Relaxed structures from a DFT study of the aqueous cleavage of the Ge-Si bond of GeH2(SiH3)-SiH3 (a cluster model of SiGe) by water (helped by H3PO4); 3 further explicit waters

They can include metastable forms and fragments. Learned potentials proposed many of the starting structures.

The reactants' complex (1 Ge, 19 H, 8 O, 1 P and 2 Si atoms, singlet), relaxed in B3LYP-D4 in a continuum of water:
31
pbc="F F F"
Si 0.741 -0.858 2.993
Ge 0.774 -2.859 1.68
Si -0.838 -2.947 -0.087
O -1.427 3.59 -0.03
O 2.416 0.426 -0.512
P 1.029 1.136 -0.577
O 0.711 1.255 -2.117
O 0.013 0.109 0.04
O 1.047 2.448 0.127
O 2.702 -1.884 -1.635
O -2.343 1.072 0.537
O -1.35 2.756 -2.642
H -0.615 -0.256 3.014
H 1.105 -1.198 4.397
H 1.719 0.143 2.506
H 0.517 -4.06 2.625
H 2.194 -3.075 1.105
H -1.307 -4.352 -0.247
H -0.266 -2.514 -1.385
H -2.024 -2.113 0.231
H -0.484 3.336 0.129
H -1.563 4.455 0.384
H 2.502 -0.485 -0.961
H -0.107 1.815 -2.348
H -0.924 0.462 0.227
H 1.922 -2.093 -2.175
H 2.694 -2.552 -0.929
H -2.189 2.036 0.385
H -2.987 0.806 -0.137
H -2.146 2.238 -2.839
H -1.516 3.165 -1.759

The products' complex (1 Ge, 19 H, 8 O, 1 P and 2 Si atoms, singlet), relaxed in B3LYP-D4 in a continuum of water:
31
pbc="F F F"
Si 1.878 -2.261 -0.689
Ge 1.211 -1.05 -2.641
Si -2.786 -0.41 -1.13
O 3.188 1.697 -0.609
O -0.736 2.217 2.251
P 0.237 1.625 1.297
O 0.7 0.165 1.649
O 1.569 2.449 1.252
O -0.387 1.594 -0.147
O -1.194 -1.443 2.376
O 1.103 0.729 -2.101
O -2.849 0.63 2.965
H 2.424 -3.561 -1.155
H 0.726 -2.505 0.206
H 2.939 -1.504 0.016
H -0.175 -1.401 -3.21
H 2.265 -1.047 -3.765
H -3.816 -1.347 -1.65
H -2.379 0.504 -2.223
H -1.623 -1.19 -0.657
H 3.731 0.944 -0.325
H 2.521 1.314 -1.232
H -2.147 1.276 2.705
H -0.034 -0.493 1.917
H 2.252 2.155 0.549
H -3.371 0.367 -0.012
H -1.886 -0.782 2.644
H 0.187 1.216 -0.891
H 0.938 1.323 -2.851
H -0.962 -1.919 3.188
H -3.525 0.708 2.275
